Relaxed structures: CN

Biaxial strain was applied to CN in the (010) plane. Positive strain is tensile. The atoms and the rest of the lattice relaxed, so that the only stress is the imposed one.

CN (Pnnm), -0.5% biaxial strain in the (010) plane, relaxed in r2SCAN (VASP):
{"group": "Pnnm", "cell": {"a": 3.918, "b": 5.31, "c": 2.355}, "sites": [["C", "4g", 0.0503, 0.1453, 0], ["N", "4g", 0.2451, 0.1906, 0.5]]}

CN (Pnnm), -0.5% biaxial strain in the (010) plane, relaxed in PBEsol (VASP):
{"group": "Pnnm", "cell": {"a": 3.913, "b": 5.299, "c": 2.352}, "sites": [["C", "4g", 0.0496, 0.1457, 0], ["N", "4g", 0.2446, 0.1909, 0.5]]}

CN (Pnnm), +0.5% biaxial strain in the (010) plane, relaxed in r2SCAN (VASP):
{"group": "Pnnm", "cell": {"a": 3.957, "b": 5.281, "c": 2.378}, "sites": [["C", "4g", 0.0481, 0.1463, 0], ["N", "4g", 0.2407, 0.1928, 0.5]]}

CN (Pnnm), +0.5% biaxial strain in the (010) plane, relaxed in PBEsol (VASP):
{"group": "Pnnm", "cell": {"a": 3.952, "b": 5.27, "c": 2.376}, "sites": [["C", "4g", 0.0475, 0.1468, 0], ["N", "4g", 0.2401, 0.1932, 0.5]]}

CN (Pnnm), +1% biaxial strain in the (010) plane, relaxed in r2SCAN (VASP):
{"group": "Pnnm", "cell": {"a": 3.977, "b": 5.268, "c": 2.39}, "sites": [["C", "4g", 0.0469, 0.1468, 0], ["N", "4g", 0.2383, 0.194, 0.5]]}

CN (Pnnm), +1% biaxial strain in the (010) plane, relaxed in PBEsol (VASP):
{"group": "Pnnm", "cell": {"a": 3.972, "b": 5.256, "c": 2.388}, "sites": [["C", "4g", 0.0464, 0.1473, 0], ["N", "4g", 0.238, 0.1943, 0.5]]}

CN (Pnnm), +1% biaxial strain in the (010) plane, other dimensions held, relaxed in r2SCAN (VASP):
{"group": "Pnnm", "cell": {"a": 3.977, "b": 5.296, "c": 2.39}, "sites": [["C", "4g", 0.0469, 0.1467, 0], ["N", "4g", 0.2383, 0.194, 0.5]]}

CN (Pnnm), +1% biaxial strain in the (010) plane, other dimensions held, relaxed in PBEsol (VASP):
{"group": "Pnnm", "cell": {"a": 3.972, "b": 5.284, "c": 2.388}, "sites": [["C", "4g", 0.0463, 0.1471, 0], ["N", "4g", 0.2378, 0.1944, 0.5]]}
